Relaxed structures from a DFT study of Mo(HN(CH3)2)(N(CH3)2)(NH) adsorbed on Mo/N-terminated β-Mo2N(001)

They can include metastable forms and reference structures, such as a clean host or a free molecule. Learned potentials proposed many of the starting structures, and made any amorphous part.

A slab (C4H14Mo73N39), relaxed in rev-vdW-DF2 with the first 72 atoms held:
130
Lattice="12.0037 0 0 -3.0009 9.0027 0 0 0 30" pbc="T T F"
Mo 1.511 1.5 6
Mo 7.512 1.5 6
Mo -1.49 4.501 6
Mo 4.511 4.501 6
Mo 1.51 7.502 6
Mo 7.512 7.502 6
N 0.01 0 6.094
N 6.012 0 6.094
N 3.011 3.001 6.094
N 9.013 3.001 6.094
N 0.01 6.002 6.094
N 6.012 6.002 6.094
Mo 4.511 1.5 6.189
Mo 10.513 1.5 6.189
Mo 1.511 4.501 6.189
Mo 7.512 4.501 6.189
Mo -1.49 7.502 6.189
Mo 4.511 7.502 6.189
Mo 3.011 0 7.997
Mo 9.013 0 7.997
Mo 0.01 3.001 7.997
Mo 6.012 3.001 7.997
Mo 3.011 6.002 7.997
Mo 9.013 6.002 7.997
N 1.511 1.5 8.091
N 7.512 1.5 8.091
N -1.49 4.501 8.091
N 4.511 4.501 8.091
N 1.51 7.502 8.091
N 7.512 7.502 8.091
Mo 0.01 0 8.185
Mo 6.012 0 8.185
Mo 3.011 3.001 8.185
Mo 9.013 3.001 8.185
Mo 0.01 6.002 8.185
Mo 6.012 6.002 8.185
Mo 4.511 1.5 9.993
Mo 10.513 1.5 9.993
Mo 1.511 4.501 9.993
Mo 7.512 4.501 9.993
Mo -1.49 7.502 9.993
Mo 4.511 7.502 9.993
N 3.011 0 10.088
N 9.013 0 10.088
N 0.01 3.001 10.088
N 6.012 3.001 10.088
N 3.011 6.002 10.088
N 9.013 6.002 10.088
Mo 1.511 1.5 10.182
Mo 7.512 1.5 10.182
Mo -1.49 4.501 10.182
Mo 4.511 4.501 10.182
Mo 1.51 7.502 10.182
Mo 7.512 7.502 10.182
Mo 0.01 0 11.99
Mo 6.012 0 11.99
Mo 3.011 3.001 11.99
Mo 9.013 3.001 11.99
Mo 0.01 6.002 11.99
Mo 6.012 6.002 11.99
N 4.511 1.5 12.084
N 10.513 1.5 12.084
N 1.511 4.501 12.084
N 7.512 4.501 12.084
N -1.49 7.502 12.084
N 4.511 7.502 12.084
Mo 3.011 0 12.178
Mo 9.013 0 12.178
Mo 0.01 3.001 12.178
Mo 6.012 3.001 12.178
Mo 3.011 6.002 12.178
Mo 9.013 6.002 12.178
N 3.001 3.023 14.049
N 9.027 2.983 14.047
N 6.026 5.994 14.05
N -2.986 9.001 14.049
N 6 0.01 14.055
Mo 7.479 1.508 14.128
Mo 4.529 4.514 14.148
N 0.013 6.005 14.052
Mo 7.525 7.467 14.121
Mo 1.5 1.509 14.151
Mo -1.477 4.491 14.151
Mo 7.512 4.485 14.249
Mo 1.512 7.526 14.15
Mo 4.516 1.52 14.252
Mo 10.564 1.539 14.251
Mo 1.47 4.471 14.257
Mo -1.49 7.501 14.255
Mo 4.519 7.507 14.25
Mo 3.004 0.001 15.986
Mo 9.024 0.005 16.049
Mo 3.004 2.945 16.038
Mo 0.009 2.998 15.985
Mo 6.009 2.998 15.986
Mo 9.001 3.043 16.038
Mo -0.043 5.986 16.046
Mo 9.018 5.999 15.982
Mo -2.95 9.001 16.045
Mo 2.996 6.001 16.084
Mo 5.922 6.096 16.123
Mo 3.107 8.927 16.114
N 7.579 7.47 16.244
N 1.496 1.505 16.346
N 7.497 1.552 16.257
N 4.507 4.449 16.252
N -1.489 4.48 16.345
N 1.444 7.519 16.253
Mo 4.565 7.502 17.896
N 5.882 8.855 18.069
N 3.021 6.016 18.297
H 4.378 4.4 18.587
H 1.51 7.485 18.612
H 9.411 0.415 18.741
H 2.643 3.981 18.801
H 0.972 5.788 18.848
C 3.415 4.765 18.96
C 1.814 6.5 18.985
H 3.487 4.901 20.063
H 1.987 6.571 20.082
H 6.28 6.022 20.201
N 4.724 7.45 20.19
H 6.814 7.709 20.33
H 8.002 0.511 20.528
H 4.042 6.734 20.463
H 3.305 8.985 20.494
C 6.05 6.994 20.657
C 4.314 8.715 20.832
H 6.077 6.907 21.758
H 4.325 8.627 21.933

A slab (C4H14Mo73N39), relaxed in rev-vdW-DF2 with the first 72 atoms held:
130
Lattice="12.0037 0 0 -3.0009 9.0027 0 0 0 30" pbc="T T F"
Mo 1.511 1.5 6
Mo 7.512 1.5 6
Mo -1.49 4.501 6
Mo 4.511 4.501 6
Mo 1.51 7.502 6
Mo 7.512 7.502 6
N 0.01 0 6.094
N 6.012 0 6.094
N 3.011 3.001 6.094
N 9.013 3.001 6.094
N 0.01 6.002 6.094
N 6.012 6.002 6.094
Mo 4.511 1.5 6.189
Mo 10.513 1.5 6.189
Mo 1.511 4.501 6.189
Mo 7.512 4.501 6.189
Mo -1.49 7.502 6.189
Mo 4.511 7.502 6.189
Mo 3.011 0 7.997
Mo 9.013 0 7.997
Mo 0.01 3.001 7.997
Mo 6.012 3.001 7.997
Mo 3.011 6.002 7.997
Mo 9.013 6.002 7.997
N 1.511 1.5 8.091
N 7.512 1.5 8.091
N -1.49 4.501 8.091
N 4.511 4.501 8.091
N 1.51 7.502 8.091
N 7.512 7.502 8.091
Mo 0.01 0 8.185
Mo 6.012 0 8.185
Mo 3.011 3.001 8.185
Mo 9.013 3.001 8.185
Mo 0.01 6.002 8.185
Mo 6.012 6.002 8.185
Mo 4.511 1.5 9.993
Mo 10.513 1.5 9.993
Mo 1.511 4.501 9.993
Mo 7.512 4.501 9.993
Mo -1.49 7.502 9.993
Mo 4.511 7.502 9.993
N 3.011 0 10.088
N 9.013 0 10.088
N 0.01 3.001 10.088
N 6.012 3.001 10.088
N 3.011 6.002 10.088
N 9.013 6.002 10.088
Mo 1.511 1.5 10.182
Mo 7.512 1.5 10.182
Mo -1.49 4.501 10.182
Mo 4.511 4.501 10.182
Mo 1.51 7.502 10.182
Mo 7.512 7.502 10.182
Mo 0.01 0 11.99
Mo 6.012 0 11.99
Mo 3.011 3.001 11.99
Mo 9.013 3.001 11.99
Mo 0.01 6.002 11.99
Mo 6.012 6.002 11.99
N 4.511 1.5 12.084
N 10.513 1.5 12.084
N 1.511 4.501 12.084
N 7.512 4.501 12.084
N -1.49 7.502 12.084
N 4.511 7.502 12.084
Mo 3.011 0 12.178
Mo 9.013 0 12.178
Mo 0.01 3.001 12.178
Mo 6.012 3.001 12.178
Mo 3.011 6.002 12.178
Mo 9.013 6.002 12.178
N 6.009 0.005 14.023
N 0.013 6.002 14.047
N 6.014 5.997 14.033
N 3.004 3.011 14.051
N 9.026 2.991 14.059
Mo 4.541 4.497 14.114
Mo 1.494 7.534 14.063
N -2.992 8.999 14.061
Mo 1.503 1.511 14.161
Mo 7.512 1.464 14.162
Mo 1.442 4.437 14.228
Mo -1.475 4.492 14.165
Mo 7.481 7.49 14.165
Mo 4.52 1.506 14.258
Mo 10.539 1.511 14.258
Mo 7.513 4.48 14.259
Mo -1.479 7.51 14.258
Mo 4.541 7.542 14.255
Mo 0.019 3.009 15.993
Mo 2.989 2.964 16.047
Mo 6.014 3.004 15.97
Mo 9.011 3.021 16.05
Mo -0.033 5.971 16.048
Mo 9.035 6.001 15.971
Mo 5.975 8.939 16.047
Mo 0.004 9 15.973
Mo 0.051 0.001 16.055
Mo 3.069 6.09 16.14
Mo 6.015 6.06 16.147
Mo 6.076 0.005 16.155
N 4.513 4.446 16.219
N 1.439 7.511 16.175
N 7.545 1.534 16.299
N 7.573 7.509 16.283
N 1.495 1.509 16.353
N 10.508 4.479 16.357
Mo 4.18 7.13 17.988
N 3.218 8.758 18.192
N 5.968 5.944 18.354
H 5.042 4.029 18.493
H 7.069 7.717 18.749
H 6.814 4.034 18.756
H 6.286 0.516 18.878
C 5.875 4.598 18.934
H 8.016 6.208 18.889
H 1.506 5.511 19.005
C 7.023 6.669 19.075
H 1.436 7.157 19.682
C 1.823 6.143 19.846
H 3.649 5.228 19.892
N 3.306 6.195 19.871
H 5.738 4.644 20.037
H 6.846 6.639 20.169
H 1.43 5.737 20.796
C 3.791 6.888 21.083
H 4.888 6.873 21.109
H 3.453 7.932 21.051
H 3.398 6.417 22.002

A slab (C4H14Mo73N39), relaxed in rev-vdW-DF2 with the first 72 atoms held:
130
Lattice="12.0037 0 0 -3.0009 9.0027 0 0 0 30" pbc="T T F"
Mo 1.511 1.5 6
Mo 7.512 1.5 6
Mo -1.49 4.501 6
Mo 4.511 4.501 6
Mo 1.51 7.502 6
Mo 7.512 7.502 6
N 0.01 0 6.094
N 6.012 0 6.094
N 3.011 3.001 6.094
N 9.013 3.001 6.094
N 0.01 6.002 6.094
N 6.012 6.002 6.094
Mo 4.511 1.5 6.189
Mo 10.513 1.5 6.189
Mo 1.511 4.501 6.189
Mo 7.512 4.501 6.189
Mo -1.49 7.502 6.189
Mo 4.511 7.502 6.189
Mo 3.011 0 7.997
Mo 9.013 0 7.997
Mo 0.01 3.001 7.997
Mo 6.012 3.001 7.997
Mo 3.011 6.002 7.997
Mo 9.013 6.002 7.997
N 1.511 1.5 8.091
N 7.512 1.5 8.091
N -1.49 4.501 8.091
N 4.511 4.501 8.091
N 1.51 7.502 8.091
N 7.512 7.502 8.091
Mo 0.01 0 8.185
Mo 6.012 0 8.185
Mo 3.011 3.001 8.185
Mo 9.013 3.001 8.185
Mo 0.01 6.002 8.185
Mo 6.012 6.002 8.185
Mo 4.511 1.5 9.993
Mo 10.513 1.5 9.993
Mo 1.511 4.501 9.993
Mo 7.512 4.501 9.993
Mo -1.49 7.502 9.993
Mo 4.511 7.502 9.993
N 3.011 0 10.088
N 9.013 0 10.088
N 0.01 3.001 10.088
N 6.012 3.001 10.088
N 3.011 6.002 10.088
N 9.013 6.002 10.088
Mo 1.511 1.5 10.182
Mo 7.512 1.5 10.182
Mo -1.49 4.501 10.182
Mo 4.511 4.501 10.182
Mo 1.51 7.502 10.182
Mo 7.512 7.502 10.182
Mo 0.01 0 11.99
Mo 6.012 0 11.99
Mo 3.011 3.001 11.99
Mo 9.013 3.001 11.99
Mo 0.01 6.002 11.99
Mo 6.012 6.002 11.99
N 4.511 1.5 12.084
N 10.513 1.5 12.084
N 1.511 4.501 12.084
N 7.512 4.501 12.084
N -1.49 7.502 12.084
N 4.511 7.502 12.084
Mo 3.011 0 12.178
Mo 9.013 0 12.178
Mo 0.01 3.001 12.178
Mo 6.012 3.001 12.178
Mo 3.011 6.002 12.178
Mo 9.013 6.002 12.178
Mo 10.505 4.474 13.871
N 0.005 0.008 14.051
Mo 1.56 1.456 14.106
Mo 7.502 1.489 14.062
N 3.014 2.999 14.054
N 9.005 3.014 14.064
N 0.002 5.988 14.081
N 6.018 6.011 14.068
N 2.996 8.987 14.056
Mo 4.514 4.507 14.167
Mo 1.501 7.484 14.185
Mo 7.503 7.528 14.178
Mo 4.503 1.5 14.261
Mo 10.469 1.504 14.277
Mo 7.49 4.449 14.271
Mo 1.543 4.553 14.254
Mo -1.466 7.543 14.252
Mo 4.52 7.499 14.275
N -1.461 4.545 15.872
Mo 3.011 0.038 16.001
Mo -0.008 0.053 16.04
Mo 2.986 3.043 16.048
Mo 5.997 2.998 15.967
Mo 3.024 5.992 16.003
Mo 9.131 6.081 16.049
Mo 5.999 8.994 15.973
Mo 0.028 3.033 16.067
Mo 6.069 5.985 16.058
Mo 0.054 6.128 16.121
Mo 2.987 8.99 16.053
N 7.467 1.481 16.209
Mo 8.977 2.947 16.22
N 1.54 1.5 16.297
N 4.526 4.511 16.337
N 1.56 7.542 16.388
N 7.503 7.548 16.352
N -1.432 6.174 17.676
Mo 10.546 4.123 17.865
N 9.012 2.731 18.39
H -1.462 6.906 18.397
H 10.155 0.953 18.481
H 8.399 0.737 18.812
H 7.693 4.351 18.753
C 9.274 1.406 18.961
H 6.964 2.733 18.974
C 7.887 3.334 19.119
H 1.239 3.47 19.552
H 0.169 2.059 19.656
N -0.764 3.928 20.032
H 9.449 1.456 20.059
C 0.411 3.024 20.118
H 0.304 5.742 20.089
H 8.087 3.369 20.214
H 10.469 3.486 20.547
C -0.472 5.228 20.674
H -1.378 5.847 20.678
H 0.716 2.875 21.17
H -0.115 5.094 21.71

A slab (C4H14Mo73N39), relaxed in rev-vdW-DF2 with the first 72 atoms held:
130
Lattice="12.0037 0 0 -3.0009 9.0027 0 0 0 30" pbc="T T F"
Mo 1.511 1.5 6
Mo 7.512 1.5 6
Mo -1.49 4.501 6
Mo 4.511 4.501 6
Mo 1.51 7.502 6
Mo 7.512 7.502 6
N 0.01 0 6.094
N 6.012 0 6.094
N 3.011 3.001 6.094
N 9.013 3.001 6.094
N 0.01 6.002 6.094
N 6.012 6.002 6.094
Mo 4.511 1.5 6.189
Mo 10.513 1.5 6.189
Mo 1.511 4.501 6.189
Mo 7.512 4.501 6.189
Mo -1.49 7.502 6.189
Mo 4.511 7.502 6.189
Mo 3.011 0 7.997
Mo 9.013 0 7.997
Mo 0.01 3.001 7.997
Mo 6.012 3.001 7.997
Mo 3.011 6.002 7.997
Mo 9.013 6.002 7.997
N 1.511 1.5 8.091
N 7.512 1.5 8.091
N -1.49 4.501 8.091
N 4.511 4.501 8.091
N 1.51 7.502 8.091
N 7.512 7.502 8.091
Mo 0.01 0 8.185
Mo 6.012 0 8.185
Mo 3.011 3.001 8.185
Mo 9.013 3.001 8.185
Mo 0.01 6.002 8.185
Mo 6.012 6.002 8.185
Mo 4.511 1.5 9.993
Mo 10.513 1.5 9.993
Mo 1.511 4.501 9.993
Mo 7.512 4.501 9.993
Mo -1.49 7.502 9.993
Mo 4.511 7.502 9.993
N 3.011 0 10.088
N 9.013 0 10.088
N 0.01 3.001 10.088
N 6.012 3.001 10.088
N 3.011 6.002 10.088
N 9.013 6.002 10.088
Mo 1.511 1.5 10.182
Mo 7.512 1.5 10.182
Mo -1.49 4.501 10.182
Mo 4.511 4.501 10.182
Mo 1.51 7.502 10.182
Mo 7.512 7.502 10.182
Mo 0.01 0 11.99
Mo 6.012 0 11.99
Mo 3.011 3.001 11.99
Mo 9.013 3.001 11.99
Mo 0.01 6.002 11.99
Mo 6.012 6.002 11.99
N 4.511 1.5 12.084
N 10.513 1.5 12.084
N 1.511 4.501 12.084
N 7.512 4.501 12.084
N -1.49 7.502 12.084
N 4.511 7.502 12.084
Mo 3.011 0 12.178
Mo 9.013 0 12.178
Mo 0.01 3.001 12.178
Mo 6.012 3.001 12.178
Mo 3.011 6.002 12.178
Mo 9.013 6.002 12.178
N 3.009 3.005 14.033
N 9.01 3.001 14.047
N 3.014 8.998 14.022
N 0.011 0.004 14.061
Mo 7.529 1.469 14.063
Mo 4.483 4.504 14.117
N -0.004 6.011 14.058
N 6.019 5.992 14.051
Mo 1.542 1.512 14.165
Mo 10.498 4.51 14.166
Mo 7.58 4.566 14.228
Mo 1.511 7.538 14.16
Mo 7.52 7.492 14.161
Mo 4.482 1.46 14.256
Mo 10.502 1.493 14.258
Mo 1.51 4.523 14.259
Mo -1.517 7.491 14.257
Mo 4.504 7.497 14.258
Mo 9.019 0.003 15.973
Mo 3.049 0.066 16.048
Mo -0.012 3.002 15.971
Mo 9.056 3.032 16.048
Mo 0.012 5.981 16.05
Mo 3.009 5.999 15.97
Mo 6.033 6.039 16.047
Mo 9.004 5.994 15.993
Mo 3.008 2.944 16.148
Mo 5.953 2.912 16.143
Mo 8.971 9.002 16.055
N 7.584 1.492 16.174
N 4.51 4.556 16.222
Mo 2.947 8.998 16.155
N 1.45 1.494 16.282
N 1.478 7.469 16.297
N -1.485 4.524 16.357
N 7.527 7.494 16.353
Mo 4.84 1.862 17.987
N 5.813 0.239 18.191
N 3.058 3.055 18.355
H 4.003 4.96 18.501
H 1.941 1.291 18.747
H 2.23 4.973 18.76
H 1.008 2.809 18.892
C 3.163 4.398 18.939
H 2.766 8.482 18.88
H 7.498 3.486 19.037
C 1.996 2.338 19.076
H 7.585 1.831 19.685
N 5.705 2.767 19.89
C 7.186 2.837 19.866
H 5.349 3.728 19.931
H 3.297 4.348 20.042
H 2.175 2.366 20.169
H 7.574 3.231 20.823
H 5.575 1.004 21.031
H 4.13 2.048 21.114
C 5.227 2.044 21.087
H 5.616 2.499 22.015

A slab (C4H14Mo73N39), relaxed in rev-vdW-DF2 with the first 72 atoms held:
130
Lattice="12.0037 0 0 -3.0009 9.0027 0 0 0 30" pbc="T T F"
Mo 1.511 1.5 6
Mo 7.512 1.5 6
Mo -1.49 4.501 6
Mo 4.511 4.501 6
Mo 1.51 7.502 6
Mo 7.512 7.502 6
N 0.01 0 6.094
N 6.012 0 6.094
N 3.011 3.001 6.094
N 9.013 3.001 6.094
N 0.01 6.002 6.094
N 6.012 6.002 6.094
Mo 4.511 1.5 6.189
Mo 10.513 1.5 6.189
Mo 1.511 4.501 6.189
Mo 7.512 4.501 6.189
Mo -1.49 7.502 6.189
Mo 4.511 7.502 6.189
Mo 3.011 0 7.997
Mo 9.013 0 7.997
Mo 0.01 3.001 7.997
Mo 6.012 3.001 7.997
Mo 3.011 6.002 7.997
Mo 9.013 6.002 7.997
N 1.511 1.5 8.091
N 7.512 1.5 8.091
N -1.49 4.501 8.091
N 4.511 4.501 8.091
N 1.51 7.502 8.091
N 7.512 7.502 8.091
Mo 0.01 0 8.185
Mo 6.012 0 8.185
Mo 3.011 3.001 8.185
Mo 9.013 3.001 8.185
Mo 0.01 6.002 8.185
Mo 6.012 6.002 8.185
Mo 4.511 1.5 9.993
Mo 10.513 1.5 9.993
Mo 1.511 4.501 9.993
Mo 7.512 4.501 9.993
Mo -1.49 7.502 9.993
Mo 4.511 7.502 9.993
N 3.011 0 10.088
N 9.013 0 10.088
N 0.01 3.001 10.088
N 6.012 3.001 10.088
N 3.011 6.002 10.088
N 9.013 6.002 10.088
Mo 1.511 1.5 10.182
Mo 7.512 1.5 10.182
Mo -1.49 4.501 10.182
Mo 4.511 4.501 10.182
Mo 1.51 7.502 10.182
Mo 7.512 7.502 10.182
Mo 0.01 0 11.99
Mo 6.012 0 11.99
Mo 3.011 3.001 11.99
Mo 9.013 3.001 11.99
Mo 0.01 6.002 11.99
Mo 6.012 6.002 11.99
N 4.511 1.5 12.084
N 10.513 1.5 12.084
N 1.511 4.501 12.084
N 7.512 4.501 12.084
N -1.49 7.502 12.084
N 4.511 7.502 12.084
Mo 3.011 0 12.178
Mo 9.013 0 12.178
Mo 0.01 3.001 12.178
Mo 6.012 3.001 12.178
Mo 3.011 6.002 12.178
Mo 9.013 6.002 12.178
N 3 3.023 14.049
N 9.027 2.983 14.047
N -2.987 9.001 14.05
N 6 0.01 14.054
Mo 7.479 1.508 14.127
Mo 4.529 4.513 14.147
N 0.013 6.005 14.052
N 6.026 5.995 14.05
Mo 7.525 7.467 14.123
Mo 1.5 1.51 14.15
Mo -1.477 4.49 14.151
Mo 7.512 4.485 14.25
Mo 1.512 7.526 14.15
Mo 4.515 1.52 14.251
Mo 10.564 1.54 14.251
Mo 1.469 4.47 14.257
Mo -1.49 7.501 14.255
Mo 4.518 7.508 14.25
Mo 3.004 0.001 15.986
Mo 9.024 0.005 16.049
Mo 3.004 2.944 16.038
Mo 0.008 2.998 15.985
Mo 6.009 2.998 15.986
Mo 9 3.043 16.038
Mo -0.043 5.985 16.046
Mo 9.017 5.999 15.983
Mo -2.95 9.001 16.045
Mo 2.996 5.999 16.084
Mo 5.923 6.096 16.122
Mo 3.108 8.925 16.116
N 7.578 7.47 16.247
N 1.496 1.505 16.346
N 7.497 1.553 16.255
N 4.507 4.449 16.252
N -1.49 4.48 16.345
N 1.444 7.519 16.253
Mo 4.555 7.51 17.896
N 5.878 8.857 18.069
N 3.021 6.014 18.297
H 4.393 4.41 18.588
H 1.495 7.468 18.607
H 9.414 0.409 18.743
H 2.662 3.976 18.806
H 0.974 5.765 18.839
C 3.427 4.767 18.962
C 1.808 6.486 18.981
H 3.501 4.907 20.064
H 1.974 6.557 20.079
H 6.243 6.069 20.237
N 4.682 7.49 20.193
H 6.768 7.759 20.366
H 6.253 0.019 20.46
H 7.945 0.559 20.498
H 3.997 6.776 20.465
C 6.002 7.042 20.684
C 4.26 8.764 20.811
H 6.012 6.961 21.786
H 4.263 8.694 21.913
